Relaxed surfaces of Ni3InPbS2 (R-3m)

Miller indices refer to the conventional cell with roughly a = 5.5 Å, c = 13.3 Å. A slab's termination, or an adsorbate's site, needn't be the most stable one. Unless it was free, the lattice is the bulk crystal's, which may come from another functional.

A (0001) slab (2 In, 6 Ni, 2 Pb and 4 S atoms), relaxed in RPBE with the first 8 atoms held:
14
Lattice="5.6936 0 0 -2.8468 4.9308 0 0 0 22.6634" pbc="T T F"
S 0 3.287 5.98
Pb 0 0 7.38
Ni -1.374 2.494 7.503
Ni 1.374 2.494 7.503
Ni 0 4.874 7.503
S 2.847 1.644 8.852
In 0 3.287 9.672
S 0 0 10.492
Pb 2.847 1.644 11.754
Ni 0 1.669 11.886
Ni -1.401 4.096 11.886
Ni 1.401 4.096 11.886
S 0 3.287 13.421
In 0 0 14.338

A (0001) slab with CO added as an adsorbate (1 C, 2 In, 6 Ni, 1 O, 2 Pb and 4 S atoms), relaxed in RPBE with the first 8 atoms held:
16
Lattice="5.6936 0 0 -2.8468 4.9308 0 0 0 22.6634" pbc="T T F"
In 0 0 5.777
S 0 3.287 6.718
Ni 0 1.644 8.226
Pb 2.847 1.644 8.226
Ni -1.423 4.109 8.226
Ni 1.423 4.109 8.226
S 0 0 9.672
In 0 3.287 10.492
S 2.847 1.644 11.309
Ni -1.316 2.529 12.6
Pb 2.726 4.862 12.652
Ni 2.735 0.086 12.964
Ni 1.442 2.327 12.963
S -0.068 3.248 14.246
C 2.335 1.349 14.374
O 2.533 1.463 15.525

A (0001) slab with CO added as an adsorbate (1 C, 2 In, 6 Ni, 1 O, 2 Pb and 4 S atoms), relaxed in RPBE with the first 8 atoms held:
16
Lattice="5.6936 0 0 -2.8468 4.9308 0 0 0 22.6634" pbc="T T F"
In 0 0 5.777
S 0 3.287 6.718
Ni 0 1.644 8.226
Pb 2.847 1.644 8.226
Ni -1.423 4.109 8.226
Ni 1.423 4.109 8.226
S 0 0 9.672
In 0 3.287 10.492
S 2.846 1.644 11.203
Pb 0 0 12.663
Ni 2.847 0.066 12.814
Ni 1.479 2.433 12.812
Ni 4.213 2.432 12.814
C 2.848 1.642 14.117
S 0 3.287 14.197
O 2.846 1.644 15.302

A (0001) slab (2 In, 6 Ni, 2 Pb and 4 S atoms), relaxed in RPBE with the first 8 atoms held:
14
Lattice="5.6936 0 0 -2.8468 4.9308 0 0 0 22.6634" pbc="T T F"
In 0 0 5.777
S 0 3.287 6.718
Ni 0 1.644 8.226
Pb 2.847 1.644 8.226
Ni -1.423 4.109 8.226
Ni 1.423 4.109 8.226
S 0 0 9.672
In 0 3.287 10.492
S 2.84 1.64 11.279
Ni -1.388 2.486 12.642
Ni 1.375 2.485 12.644
Ni -0.007 4.879 12.644
Pb 2.839 4.927 12.774
S -0.008 3.283 14.155
